Relaxed structures from a DFT study of Sb on Sc's site in ScAl7N8 (Cm)

They can include metastable forms and reference structures, such as a clean host or a free molecule. Learned potentials proposed many of the starting structures, and made any amorphous part.

A periodic cell (Al28N32SbSc3, charge -3, net moment 1 μB), relaxed in HSE06:
64
Lattice="-5.0116 6.3218 5.4805 5.0116 6.3218 -5.4805 -5.0257 6.3218 -5.484" pbc="T T T"
Al -0.019 11.077 -8.272
N -0.618 9.481 -7.41
Al -2.494 9.499 -7.336
N -0.539 12.645 -7.254
Al -2.456 12.655 -7.269
Sb -4.571 6.498 -5.559
Al -0.204 6.326 -5.451
N 1.784 6.319 -5.46
Al -4.961 9.304 -5.474
N -2.948 9.543 -5.458
Sc -0.05 9.538 -5.47
N 1.992 9.493 -5.496
Sc -5.032 12.619 -5.463
N -3.016 15.824 -5.452
N -2.963 12.669 -5.443
Al -5.021 15.933 -5.434
Al -2.407 7.91 -4.564
N -5.594 10.894 -4.564
N -5.587 14.331 -4.568
Al 2.383 7.879 -4.529
Al -2.442 11.112 -4.509
Al -2.457 14.23 -4.506
N -0.491 7.929 -4.402
N -5.835 7.982 -4.431
N -0.565 11.198 -4.442
N -5.854 17.179 -4.388
Al -5.029 7.88 -2.777
Al -4.993 10.998 -2.804
Al -4.991 14.282 -2.8
N -3.092 4.743 -2.735
Al 0.011 4.745 -2.668
N -3.087 7.928 -2.739
Al 0.016 7.92 -2.656
N -3.109 11.021 -2.742
N -3.108 14.283 -2.734
N 1.891 4.784 -2.645
N 1.896 7.892 -2.645
Al 0.009 11.137 -2.645
N -5.659 9.471 -1.951
N -5.444 12.639 -2.031
N -0.827 12.646 -1.96
Al -2.535 6.333 -1.854
N -0.655 6.334 -1.902
Al -7.362 12.67 -1.908
Al -2.465 3.173 -1.819
N -0.563 3.161 -1.798
Al -7.537 9.5 -1.838
Al -2.462 9.495 -1.827
N -0.549 9.519 -1.79
Al -2.655 12.647 -1.803
N -7.132 12.66 -0.076
N -3.018 6.325 0.015
Sc -5.062 9.456 0.002
N -3.029 9.47 -0.042
Al -4.97 6.342 0.071
Al -2.451 4.693 0.92
Al -2.443 7.961 0.903
Al -7.449 11.118 0.927
N -5.585 7.811 1.041
Al -2.598 11.072 0.952
N -5.524 11.055 1.073
N -3.065 4.764 2.73
N -3.036 7.921 2.696
Al -4.975 7.854 2.867

A periodic cell (Al28N32SbSc3, charge -4), relaxed in HSE06:
64
Lattice="-5.0116 6.3218 5.4805 5.0116 6.3218 -5.4805 -5.0257 6.3218 -5.484" pbc="T T T"
Al 0.008 11.103 -8.297
N -0.631 9.498 -7.437
Al -2.504 9.488 -7.335
Al -2.45 12.644 -7.269
N -0.534 12.643 -7.26
Sb -4.436 6.336 -5.459
Al -0.192 6.32 -5.452
N 1.773 6.32 -5.474
Al -4.979 9.289 -5.458
N -2.962 9.509 -5.457
Sc -0.063 9.51 -5.487
N 1.973 9.486 -5.51
Sc -5.024 12.64 -5.451
N -2.969 15.785 -5.457
Al -4.985 15.991 -5.456
N -2.953 12.646 -5.44
N -5.593 10.907 -4.588
N -5.592 14.372 -4.589
Al -2.437 7.861 -4.55
Al 2.388 7.881 -4.535
Al -2.43 11.088 -4.501
N -0.55 11.165 -4.466
Al -2.432 14.204 -4.502
N -0.502 7.914 -4.393
N -5.868 8.043 -4.417
N -5.867 17.228 -4.408
Al -5.003 7.858 -2.82
Al -5.003 10.988 -2.822
N -3.129 10.992 -2.75
Al -5.003 14.297 -2.821
N -3.13 14.296 -2.75
N -3.059 4.717 -2.703
Al 0.011 4.727 -2.653
N -3.058 7.928 -2.7
Al 0.01 7.916 -2.652
N 1.888 4.774 -2.642
N 1.887 7.871 -2.642
Al 0.018 11.158 -2.623
N -5.442 12.642 -2.075
N -0.903 12.645 -2.099
N -5.645 9.463 -1.96
N -0.643 6.321 -1.888
Al -7.518 9.479 -1.854
Al -7.377 12.644 -1.917
Al -2.456 3.148 -1.813
N -0.547 3.125 -1.792
Al -2.522 6.322 -1.842
Al -2.455 9.497 -1.814
N -0.546 9.52 -1.792
Al -2.67 12.644 -1.838
N -7.079 12.64 -0.108
N -3.012 6.321 0.02
Sc -5.073 9.456 -0.01
N -3.038 9.478 -0.031
Al -4.965 6.323 0.063
Al -2.45 4.676 0.903
Al -2.449 7.967 0.902
Al -7.446 11.105 0.932
Al -2.619 11.081 0.947
N -5.563 7.804 1.012
N -5.512 11.049 1.088
N -3.048 4.736 2.701
N -3.046 7.908 2.7
Al -4.992 7.81 2.857

A periodic cell (Al28N32SbSc3, charge -2, net moment 2 μB), relaxed in HSE06:
64
Lattice="-5.0116 6.3218 5.4805 5.0116 6.3218 -5.4805 -5.0257 6.3218 -5.484" pbc="T T T"
Al -0.003 11.095 -8.264
N -0.639 9.508 -7.441
Al -2.518 9.485 -7.323
Al -2.454 12.653 -7.274
N -0.537 12.653 -7.265
Sb -4.692 6.334 -5.465
Al -0.21 6.33 -5.457
N 1.791 6.33 -5.464
Al -5.003 9.384 -5.455
N -3.01 9.488 -5.452
Sc -0.035 9.533 -5.49
N 2.007 9.502 -5.497
Sc -5.045 12.652 -5.457
N -2.975 12.653 -5.451
N -3.013 15.818 -5.452
Al -5.004 15.92 -5.456
Al -2.396 7.889 -4.536
Al 2.4 7.889 -4.54
N -5.796 7.989 -4.471
N -5.606 10.933 -4.548
Al -2.465 11.088 -4.514
N -0.583 11.179 -4.457
Al -2.465 14.218 -4.514
N -5.606 14.372 -4.548
N -5.795 17.317 -4.471
N -0.487 7.936 -4.415
Al -5.016 7.889 -2.784
Al -4.989 11.015 -2.79
Al -4.988 14.29 -2.79
N -3.08 4.735 -2.731
Al 0.031 4.743 -2.67
N 1.916 4.771 -2.663
N -3.081 7.926 -2.729
Al 0.03 7.917 -2.671
N 1.915 7.89 -2.663
N -3.103 11.023 -2.735
Al 0.007 11.128 -2.66
N -3.101 14.281 -2.734
N -5.651 9.475 -1.958
N -5.452 12.652 -2.015
Al -2.523 6.33 -1.851
N -0.638 6.33 -1.906
Al -7.371 12.652 -1.881
N -0.802 12.652 -1.935
N -0.542 3.149 -1.795
Al -2.452 3.168 -1.819
Al -7.53 9.499 -1.842
Al -2.452 9.493 -1.819
N -0.543 9.511 -1.796
Al -2.648 12.651 -1.806
N -7.159 12.652 -0.051
N -3.024 6.33 0.017
Sc -5.046 9.449 -0.008
N -3.005 9.48 -0.017
Al -4.979 6.33 0.061
Al -2.464 4.709 0.928
Al -2.464 7.951 0.928
Al -7.406 11.093 0.943
Al -2.612 11.093 0.939
N -5.594 7.803 1.024
N -5.499 11.046 1.067
N -3.071 4.765 2.735
N -3.07 7.896 2.736
Al -5.004 7.855 2.82

A periodic cell (Al28N32SbSc3, charge +2), relaxed in DD-RSH-CAM:
64
Lattice="-5.0116 6.3218 5.4805 5.0116 6.3218 -5.4805 -5.0257 6.3218 -5.484" pbc="T T T"
Al 0.035 11.057 -8.177
N -0.632 9.501 -7.435
Al -2.515 9.489 -7.335
Al -2.454 12.643 -7.304
N -0.531 12.644 -7.303
Al -2.517 15.798 -7.335
N -3.011 6.323 -5.478
Al 0.036 6.321 -5.456
N 1.983 6.322 -5.463
Al -4.969 9.518 -5.485
N -3.031 9.478 -5.469
Sc -0.018 9.493 -5.49
N 2.056 9.474 -5.479
N -2.97 12.643 -5.484
Al -4.969 15.77 -5.487
N -3.031 15.808 -5.469
N -0.587 7.807 -4.512
N -5.585 7.928 -4.54
Al -2.445 7.932 -4.509
Al 2.492 7.914 -4.539
N -5.604 10.95 -4.498
Al -2.472 11.09 -4.535
N -0.587 11.16 -4.476
Al -2.473 14.196 -4.535
N -5.604 14.339 -4.499
N -5.589 17.355 -4.537
N -3.084 4.729 -2.728
Al 0.025 4.773 -2.738
N 1.938 4.755 -2.733
Al -4.976 7.908 -2.698
N -3.084 7.914 -2.73
Al 0.027 7.87 -2.737
N 1.94 7.887 -2.733
Al -4.99 11.031 -2.739
Al 0.045 11.039 -2.748
N -3.077 11.055 -2.721
N -3.077 14.232 -2.721
Al -4.99 14.255 -2.74
N -5.645 9.463 -1.955
N -0.62 6.321 -1.926
Al -7.434 12.644 -1.883
N -0.605 12.645 -1.861
Al -2.438 3.156 -1.823
N -0.521 3.161 -1.823
Al -2.501 6.322 -1.839
Al -2.439 9.487 -1.823
N -0.522 9.481 -1.825
N -5.542 12.643 -1.818
Al -2.574 12.643 -1.836
Al -4.974 6.321 0.041
N -3.019 6.322 0.019
Sc -0.014 6.323 0.009
Sc -5.031 9.473 -0.01
N -2.958 9.491 0.001
Sb -10.007 12.636 -0.008
Al -2.462 4.72 0.94
Al -2.462 7.924 0.941
Al -2.522 11.05 0.942
N -5.599 7.805 1.002
Al -7.461 11.034 0.972
N -5.602 11.158 0.968
Al -4.966 7.926 2.73
N -3.075 4.758 2.762
N -3.075 7.886 2.763

A periodic cell (Al28N32SbSc3, charge +1, net moment 1 μB), relaxed in DD-RSH-CAM:
64
Lattice="-5.0116 6.3218 5.4805 5.0116 6.3218 -5.4805 -5.0257 6.3218 -5.484" pbc="T T T"
Al 0.038 11.09 -8.223
N -0.636 9.524 -7.47
Al -2.52 9.486 -7.336
Al -2.446 12.646 -7.292
N -0.527 12.649 -7.288
Sb -4.932 6.474 -5.579
N 1.944 6.336 -5.469
Al -4.988 9.478 -5.463
N -3.031 9.467 -5.464
Sc -0.024 9.487 -5.521
N 2.04 9.48 -5.473
N -2.972 12.638 -5.475
Al -4.973 15.827 -5.486
N -3.034 15.804 -5.456
N -2.857 6.278 -5.439
Al 0.008 6.317 -5.449
N -5.549 17.463 -4.593
N -0.566 7.821 -4.495
Al -2.429 7.909 -4.508
Al 2.47 7.915 -4.519
N -5.608 10.956 -4.5
Al -2.474 11.077 -4.536
N -0.585 11.138 -4.504
Al -2.468 14.197 -4.532
N -5.598 14.364 -4.513
N -5.668 7.977 -4.435
Al 0.029 11.033 -2.763
Al -4.987 14.272 -2.756
N -3.077 4.727 -2.718
Al 0.043 4.761 -2.726
N 1.957 4.763 -2.734
Al -4.988 7.919 -2.68
N -3.082 7.912 -2.72
Al 0.029 7.871 -2.724
N 1.928 7.889 -2.702
Al -4.997 11.027 -2.741
N -3.1 11.032 -2.73
N -3.086 14.243 -2.724
N -0.713 12.579 -1.973
N -0.619 6.315 -1.922
N -5.645 9.48 -1.919
Al -7.418 12.641 -1.852
Al -2.442 3.157 -1.813
N -0.527 3.157 -1.818
Al -2.502 6.318 -1.833
Al -7.527 9.48 -1.832
Al -2.436 9.487 -1.821
N -0.523 9.476 -1.829
Al -2.604 12.632 -1.847
N -5.524 12.654 -1.839
Al -4.979 6.319 0.045
N -3.021 6.329 0.025
Sc -0.016 6.33 0.015
Sc -5.002 9.472 0.011
N -2.93 9.51 0.01
Al -2.465 4.722 0.943
Al -2.454 7.933 0.943
Al -2.481 11.095 0.926
N -5.593 7.806 1.005
Al -7.439 11.025 0.983
N -5.572 11.137 0.994
N -3.077 4.757 2.768
Al -4.979 7.881 2.762
N -3.066 7.878 2.76

A periodic cell (Al28N32SbSc3), relaxed in DD-RSH-CAM:
64
Lattice="-5.0116 6.3218 5.4805 5.0116 6.3218 -5.4805 -5.0257 6.3218 -5.484" pbc="T T T"
Al 0.012 11.059 -8.228
N -0.631 9.493 -7.446
Al -2.513 9.469 -7.323
Al -2.438 12.643 -7.286
N -0.519 12.643 -7.295
Al -0.208 6.321 -5.45
N 1.858 6.321 -5.466
Al -4.997 9.452 -5.46
N -3.031 9.453 -5.459
Sc 0.009 9.528 -5.503
N 2.058 9.494 -5.492
Sc -5.039 12.643 -5.465
N -2.969 12.643 -5.469
Al -4.997 15.835 -5.46
N -3.031 15.833 -5.459
N -5.71 7.93 -4.519
Al -2.339 7.898 -4.529
Al 2.418 7.887 -4.545
N -5.601 10.935 -4.523
Al -2.467 11.074 -4.535
N -0.584 11.171 -4.479
Al -2.467 14.213 -4.534
N -5.601 14.351 -4.523
N -5.709 17.357 -4.519
N -0.458 7.928 -4.431
N -3.081 4.738 -2.755
N -3.081 7.905 -2.755
Al -4.965 11.017 -2.776
Al -4.965 14.27 -2.776
Al 0.064 4.743 -2.687
N 1.955 4.754 -2.685
Al -5 7.906 -2.747
Al 0.064 7.9 -2.687
N 1.954 7.889 -2.685
N -3.073 11.021 -2.738
Al 0.016 11.084 -2.724
N -3.073 14.265 -2.737
N -5.643 9.472 -1.965
N -5.438 12.643 -1.972
Al -2.504 6.321 -1.855
N -0.617 6.321 -1.919
Al -7.341 12.643 -1.86
N -0.744 12.643 -1.891
N -0.52 3.14 -1.801
Al -2.434 3.168 -1.831
Al -7.524 9.496 -1.842
Al -2.434 9.475 -1.831
N -0.52 9.502 -1.801
Al -2.652 12.643 -1.818
Al -4.97 6.322 0.039
N -3.014 6.321 0.014
Sc -5.002 9.437 -0.023
N -2.954 9.47 -0.011
Sb -9.957 12.643 -0.028
N -7.22 12.643 -0.016
Al -2.457 4.717 0.944
Al -2.457 7.925 0.944
Al -2.593 11.078 0.935
N -5.596 7.793 1.001
N -5.47 11.036 1.05
Al -7.351 11.067 0.951
N -3.079 4.772 2.762
Al -4.996 7.881 2.756
N -3.079 7.871 2.762

A periodic cell (Al28N32SbSc3, charge -1, net moment 1 μB), relaxed in DD-RSH-CAM:
64
Lattice="-5.0116 6.3218 5.4805 5.0116 6.3218 -5.4805 -5.0257 6.3218 -5.484" pbc="T T T"
Al -0.001 11.074 -8.216
N -0.632 9.497 -7.429
Al -2.513 9.474 -7.312
Al -2.44 12.648 -7.275
N -0.523 12.651 -7.27
N 1.835 6.33 -5.464
N -3.019 9.466 -5.453
Sc -0.001 9.528 -5.484
N 2.045 9.5 -5.503
N -2.965 12.643 -5.456
Sc -5.035 12.66 -5.462
N -2.991 15.807 -5.456
Al -4.975 15.913 -5.47
Al -0.204 6.327 -5.446
Al -5.002 9.406 -5.446
Al -2.372 7.887 -4.542
Al 2.442 7.89 -4.541
N -5.74 7.951 -4.486
N -5.587 10.942 -4.541
Al -2.456 11.076 -4.523
N -0.572 11.175 -4.457
Al -2.454 14.209 -4.529
N -5.59 14.384 -4.538
N -5.739 17.371 -4.459
N -0.478 7.926 -4.424
N -3.085 4.745 -2.762
Al -5.014 7.903 -2.769
N -3.087 7.908 -2.753
Al -4.967 11.019 -2.787
Al -4.971 14.288 -2.786
Al 0.055 4.745 -2.674
N 1.94 4.76 -2.667
Al 0.05 7.905 -2.684
N 1.939 7.886 -2.673
N -3.078 11.028 -2.733
Al 0.034 11.101 -2.674
N -3.084 14.276 -2.741
N -5.633 9.482 -1.959
N -5.436 12.652 -1.989
Al -2.509 6.329 -1.859
N -0.624 6.324 -1.914
Al -7.335 12.632 -1.875
N -0.772 12.676 -1.935
N -0.529 3.148 -1.8
Al -2.441 3.172 -1.833
Al -7.513 9.495 -1.846
Al -2.44 9.478 -1.829
N -0.538 9.495 -1.806
Al -2.653 12.657 -1.813
Sb -9.839 12.546 -0.113
N -3.006 6.33 0.012
Sc -5.008 9.443 -0.02
N -2.961 9.484 -0.007
N -7.195 12.636 -0.03
Al -4.964 6.322 0.055
Al -2.442 4.713 0.926
Al -2.445 7.943 0.939
Al -7.353 11.059 0.935
Al -2.592 11.096 0.949
N -5.583 7.798 1.006
N -5.47 11.04 1.06
N -3.05 4.761 2.731
Al -4.997 7.889 2.769
N -3.071 7.876 2.76

A periodic cell (Al28N32SbSc3, charge -2), relaxed in DD-RSH-CAM:
64
Lattice="-5.0116 6.3218 5.4805 5.0116 6.3218 -5.4805 -5.0257 6.3218 -5.484" pbc="T T T"
Al -0.033 11.054 -8.263
N -0.616 9.464 -7.401
Al -2.494 9.492 -7.334
N -0.542 12.64 -7.256
Al -2.457 12.65 -7.271
Sb -4.728 6.597 -5.62
Al -0.213 6.329 -5.453
N 1.814 6.316 -5.455
Al -4.964 9.339 -5.492
N -2.957 9.537 -5.455
Sc -0.018 9.543 -5.476
N 2.025 9.49 -5.485
N -2.967 12.67 -5.448
N -3.038 15.837 -5.449
Al -5.041 15.888 -5.421
Al -2.353 7.943 -4.564
Al 2.397 7.874 -4.52
N -5.597 10.896 -4.544
Al -2.449 11.111 -4.52
N -0.573 11.196 -4.452
Al -2.465 14.232 -4.509
N -5.588 14.303 -4.549
N -0.474 7.932 -4.411
N -5.792 7.964 -4.417
N -5.836 17.164 -4.392
N -3.113 4.751 -2.751
N -3.107 7.911 -2.778
Al -4.982 11 -2.794
Al -4.977 14.268 -2.788
Al 0.011 4.761 -2.689
N 1.894 4.776 -2.652
Al -5.041 7.895 -2.729
Al 0.029 7.914 -2.663
N 1.909 7.898 -2.65
N -3.095 11.025 -2.741
Al 0 11.097 -2.686
N -3.089 14.266 -2.723
N -5.44 12.633 -2.001
Al -2.538 6.327 -1.863
N -0.658 6.341 -1.914
N -5.664 9.48 -1.937
N -0.771 12.619 -1.928
Al -7.329 12.685 -1.906
Al -2.465 3.184 -1.828
N -0.575 3.188 -1.816
Al -7.544 9.505 -1.824
Al -2.465 9.482 -1.838
N -0.55 9.507 -1.793
Al -2.643 12.635 -1.795
N -7.196 12.687 -0.064
N -3.022 6.319 0.01
Sc -0.01 6.288 0.01
Sc -5.052 9.457 0.012
N -3.019 9.455 -0.049
Al -4.975 6.344 0.071
Al -2.451 4.703 0.936
Al -2.443 7.948 0.907
Al -7.45 11.124 0.924
N -5.593 7.81 1.047
Al -2.578 11.057 0.952
N -5.536 11.071 1.055
N -3.037 7.91 2.7
N -3.081 4.783 2.762
Al -4.97 7.883 2.857

A periodic cell (Al28N32SbSc3, charge -3, net moment 1 μB), relaxed in DD-RSH-CAM:
64
Lattice="-5.0116 6.3218 5.4805 5.0116 6.3218 -5.4805 -5.0257 6.3218 -5.484" pbc="T T T"
Al -0.02 11.075 -8.272
N -0.618 9.479 -7.409
Al -2.493 9.498 -7.335
N -0.543 12.645 -7.255
Al -2.457 12.654 -7.268
Sb -4.581 6.507 -5.56
N 1.787 6.318 -5.459
Al -4.963 9.308 -5.475
N -2.945 9.543 -5.457
Sc -0.048 9.537 -5.469
N 1.994 9.493 -5.496
Sc -5.032 12.62 -5.464
N -3.015 15.823 -5.452
Al -0.208 6.326 -5.446
N -2.963 12.669 -5.442
Al -5.024 15.93 -5.432
Al -2.405 7.908 -4.564
N -5.594 10.896 -4.562
N -5.588 14.33 -4.565
Al 2.388 7.879 -4.529
Al -2.44 11.112 -4.509
Al -2.456 14.229 -4.505
N -0.495 7.928 -4.401
N -5.834 7.985 -4.432
N -0.565 11.198 -4.442
N -5.853 17.174 -4.385
Al -5.03 7.88 -2.778
Al -4.993 10.999 -2.804
Al -4.991 14.281 -2.799
N -3.093 4.744 -2.735
Al 0.011 4.747 -2.672
N -3.088 7.928 -2.738
Al 0.015 7.919 -2.66
N -3.11 11.021 -2.741
N -3.108 14.282 -2.734
N 1.889 4.782 -2.645
N 1.895 7.892 -2.646
Al 0.009 11.138 -2.646
N -5.659 9.471 -1.951
N -5.446 12.639 -2.033
N -0.826 12.648 -1.962
Al -2.534 6.332 -1.856
N -0.654 6.334 -1.903
Al -7.359 12.67 -1.906
Al -2.464 3.174 -1.82
N -0.564 3.163 -1.8
Al -7.536 9.5 -1.838
Al -2.461 9.494 -1.827
N -0.55 9.519 -1.79
Al -2.653 12.647 -1.804
N -7.131 12.66 -0.077
N -3.019 6.324 0.014
Sc -5.06 9.456 0.002
N -3.027 9.469 -0.042
Al -4.972 6.341 0.072
Al -2.45 4.692 0.92
Al -2.441 7.962 0.905
Al -7.447 11.12 0.926
N -5.586 7.811 1.04
Al -2.593 11.069 0.953
N -5.526 11.055 1.073
N -3.064 4.763 2.729
N -3.035 7.921 2.695
Al -4.975 7.856 2.864

A periodic cell (Al28N32SbSc3, charge -4), relaxed in DD-RSH-CAM:
64
Lattice="-5.0116 6.3218 5.4805 5.0116 6.3218 -5.4805 -5.0257 6.3218 -5.484" pbc="T T T"
Al 0.006 11.101 -8.296
N -0.631 9.495 -7.435
Al -2.503 9.487 -7.335
Al -2.452 12.644 -7.269
N -0.539 12.643 -7.261
Sb -4.438 6.337 -5.456
N 1.775 6.32 -5.474
Al -4.984 9.294 -5.458
N -2.96 9.511 -5.457
Sc -0.06 9.509 -5.486
N 1.976 9.486 -5.51
Sc -5.025 12.64 -5.453
N -2.968 15.784 -5.457
Al -4.99 15.987 -5.455
Al -0.195 6.321 -5.446
N -2.955 12.646 -5.439
Al -2.435 7.861 -4.55
N -5.594 10.909 -4.585
N -5.593 14.37 -4.586
Al 2.394 7.882 -4.534
Al -2.429 11.089 -4.502
N -0.552 11.165 -4.469
Al -2.431 14.203 -4.502
N -0.505 7.914 -4.392
N -5.865 8.046 -4.414
N -5.865 17.224 -4.406
Al -5.005 7.86 -2.818
Al -5.002 10.989 -2.821
N -3.13 10.993 -2.751
Al -5.002 14.296 -2.821
N -3.13 14.295 -2.751
N -3.06 4.718 -2.702
Al 0.011 4.728 -2.657
N -3.059 7.928 -2.7
Al 0.01 7.915 -2.656
N 1.887 4.773 -2.642
N 1.886 7.872 -2.643
Al 0.016 11.158 -2.627
N -5.444 12.642 -2.076
N -0.901 12.645 -2.103
N -5.645 9.466 -1.958
N -0.643 6.321 -1.89
Al -7.517 9.479 -1.854
Al -7.374 12.644 -1.916
Al -2.456 3.149 -1.814
N -0.548 3.126 -1.794
Al -2.522 6.322 -1.844
Al -2.455 9.495 -1.814
N -0.547 9.519 -1.794
Al -2.665 12.644 -1.839
N -7.078 12.64 -0.108
N -3.014 6.321 0.018
Sc -5.069 9.457 -0.009
N -3.035 9.477 -0.031
Al -4.968 6.322 0.063
Al -2.449 4.676 0.904
Al -2.447 7.967 0.904
Al -7.444 11.105 0.931
Al -2.613 11.08 0.947
N -5.564 7.804 1.009
N -5.516 11.049 1.088
N -3.049 4.736 2.701
N -3.046 7.909 2.699
Al -4.994 7.811 2.853

A periodic cell (Al28N32SbSc3, charge -2, net moment 2 μB), relaxed in DD-RSH-CAM:
64
Lattice="-5.0116 6.3218 5.4805 5.0116 6.3218 -5.4805 -5.0257 6.3218 -5.484" pbc="T T T"
Al -0.004 11.097 -8.264
N -0.639 9.508 -7.44
Al -2.518 9.485 -7.324
Al -2.459 12.652 -7.271
N -0.545 12.652 -7.265
Sb -4.7 6.333 -5.462
Al -0.211 6.331 -5.451
N 1.801 6.33 -5.463
Al -5.005 9.383 -5.458
N -3.009 9.488 -5.453
Sc -0.033 9.535 -5.489
N 2.01 9.503 -5.498
Sc -5.046 12.652 -5.456
N -3.009 15.817 -5.453
Al -5.005 15.922 -5.458
N -2.976 12.652 -5.447
Al -2.394 7.884 -4.541
Al 2.403 7.892 -4.539
N -5.796 7.984 -4.472
N -5.604 10.929 -4.548
Al -2.462 11.086 -4.513
N -0.582 11.182 -4.454
Al -2.463 14.219 -4.513
N -5.604 14.376 -4.548
N -5.796 17.321 -4.472
N -0.491 7.936 -4.412
Al -5.016 7.886 -2.783
Al -4.989 11.015 -2.791
Al -4.989 14.29 -2.791
N -3.081 4.738 -2.733
Al 0.028 4.744 -2.674
N 1.912 4.771 -2.663
N -3.081 7.924 -2.733
Al 0.028 7.917 -2.674
N 1.912 7.89 -2.663
N -3.103 11.022 -2.735
Al 0.008 11.127 -2.657
N -3.103 14.282 -2.735
N -5.65 9.475 -1.959
N -5.453 12.652 -2.02
Al -2.524 6.331 -1.851
N -0.639 6.331 -1.905
Al -7.365 12.653 -1.878
N -0.803 12.652 -1.931
N -0.547 3.15 -1.795
Al -2.455 3.172 -1.822
Al -7.529 9.498 -1.844
Al -2.455 9.489 -1.822
N -0.547 9.511 -1.795
Al -2.647 12.652 -1.809
N -7.147 12.652 -0.055
N -3.024 6.33 0.018
Sc -5.044 9.447 -0.008
N -3.002 9.48 -0.017
Al -4.982 6.331 0.062
Al -2.461 4.708 0.93
Al -2.461 7.952 0.93
Al -7.405 11.099 0.939
Al -2.609 11.09 0.942
N -5.594 7.801 1.027
N -5.502 11.046 1.068
N -3.069 4.764 2.735
N -3.07 7.897 2.735
Al -5.004 7.855 2.824

A periodic cell (Al28N32SbSc3, charge +1, net moment 1 μB), relaxed in HSE06:
64
Lattice="-5.0116 6.3218 5.4805 5.0116 6.3218 -5.4805 -5.0257 6.3218 -5.484" pbc="T T T"
Al 0.026 11.048 -8.167
N -0.632 9.484 -7.405
Al -2.515 9.485 -7.313
Al -2.447 12.641 -7.294
N -0.527 12.64 -7.29
Al -2.521 15.802 -7.331
Sb -4.942 18.839 -5.566
Al 0.007 6.325 -5.452
N 1.944 6.31 -5.469
Al -4.976 9.463 -5.481
N -3.035 9.482 -5.458
Sc 0.008 9.492 -5.476
N 2.078 9.459 -5.47
N -2.972 12.648 -5.476
Al -4.989 15.804 -5.461
N -3.035 15.819 -5.463
N -2.846 6.358 -5.444
N -5.564 7.85 -4.576
N -0.558 7.828 -4.486
Al -2.429 7.939 -4.501
Al 2.524 7.876 -4.55
N -5.6 10.928 -4.51
Al -2.47 11.086 -4.534
N -0.582 11.157 -4.483
Al -2.475 14.211 -4.537
N -5.608 14.327 -4.499
N -5.666 17.3 -4.442
Al -4.985 11.019 -2.753
N -3.078 4.731 -2.718
Al 0.031 4.768 -2.722
N 1.931 4.755 -2.703
Al -4.974 7.882 -2.739
N -3.074 7.917 -2.719
Al 0.044 7.884 -2.723
N 1.956 7.882 -2.729
N -3.083 11.041 -2.726
Al 0.031 11.08 -2.728
Al -4.992 14.256 -2.742
N -3.093 14.254 -2.73
N -5.649 9.448 -1.985
N -0.708 12.695 -1.981
N -0.619 6.328 -1.923
Al -7.419 12.648 -1.851
Al -2.436 3.156 -1.819
N -0.521 3.165 -1.826
Al -2.503 6.326 -1.83
Al -2.443 9.486 -1.813
N -0.525 9.489 -1.817
N -5.522 12.635 -1.84
Al -2.6 12.652 -1.847
Al -4.978 6.324 0.039
N -3.024 6.315 0.025
Sc -0.017 6.313 0.015
Sc -5.034 9.478 -0.039
N -2.973 9.484 0.006
Al -2.458 4.714 0.942
Al -2.467 7.92 0.94
N -5.597 7.826 0.976
Al -7.442 11.054 0.973
N -5.575 11.142 0.987
Al -2.541 11.052 0.959
Al -4.979 7.927 2.72
N -3.068 4.766 2.761
N -3.072 7.886 2.765

A periodic cell (Al28N32SbSc3, charge +1, net moment 1 μB), relaxed in DD-RSH-CAM:
64
Lattice="-5.0116 6.3218 5.4805 5.0116 6.3218 -5.4805 -5.0257 6.3218 -5.484" pbc="T T T"
Al 0.02 11.044 -8.16
N -0.636 9.483 -7.398
Al -2.519 9.485 -7.316
Al -2.451 12.642 -7.292
N -0.531 12.638 -7.288
Al -2.521 15.802 -7.338
Sb -4.931 18.83 -5.574
N 1.956 6.309 -5.467
Al -4.973 9.466 -5.484
N -3.033 9.481 -5.458
Sc 0.01 9.49 -5.471
N 2.082 9.46 -5.472
N -2.968 12.647 -5.473
Al -4.983 15.806 -5.463
N -3.025 15.82 -5.464
Al 0.02 6.326 -5.448
N -2.858 6.362 -5.447
N -5.553 7.843 -4.581
Al 2.531 7.878 -4.552
N -0.559 7.824 -4.488
Al -2.427 7.938 -4.499
N -5.598 10.929 -4.512
Al -2.467 11.086 -4.531
N -0.582 11.158 -4.482
Al -2.473 14.21 -4.535
N -5.609 14.33 -4.502
N -5.666 17.305 -4.435
Al -4.99 11.019 -2.755
N -3.086 4.731 -2.724
Al 0.027 4.769 -2.722
N 1.925 4.756 -2.703
Al -4.978 7.882 -2.734
N -3.081 7.914 -2.721
Al 0.039 7.879 -2.725
N 1.952 7.882 -2.733
N -3.088 11.046 -2.725
Al 0.029 11.077 -2.725
Al -5 14.26 -2.742
N -3.102 14.253 -2.731
N -5.649 9.449 -1.982
N -0.703 12.705 -1.971
N -0.621 6.326 -1.921
Al -7.416 12.647 -1.859
Al -2.44 3.156 -1.824
N -0.528 3.167 -1.826
Al -2.503 6.324 -1.836
Al -2.443 9.485 -1.821
N -0.528 9.484 -1.816
N -5.524 12.635 -1.833
Al -2.598 12.655 -1.848
Al -4.975 6.323 0.043
N -3.016 6.317 0.022
Sc -0.012 6.315 0.014
Sc -5.033 9.477 -0.034
N -2.968 9.482 0.001
Al -2.454 4.713 0.945
Al -2.466 7.923 0.947
N -5.596 7.823 0.975
Al -2.54 11.046 0.963
Al -7.435 11.056 0.973
N -5.573 11.146 0.985
Al -4.985 7.933 2.718
N -3.071 4.765 2.759
N -3.08 7.885 2.769
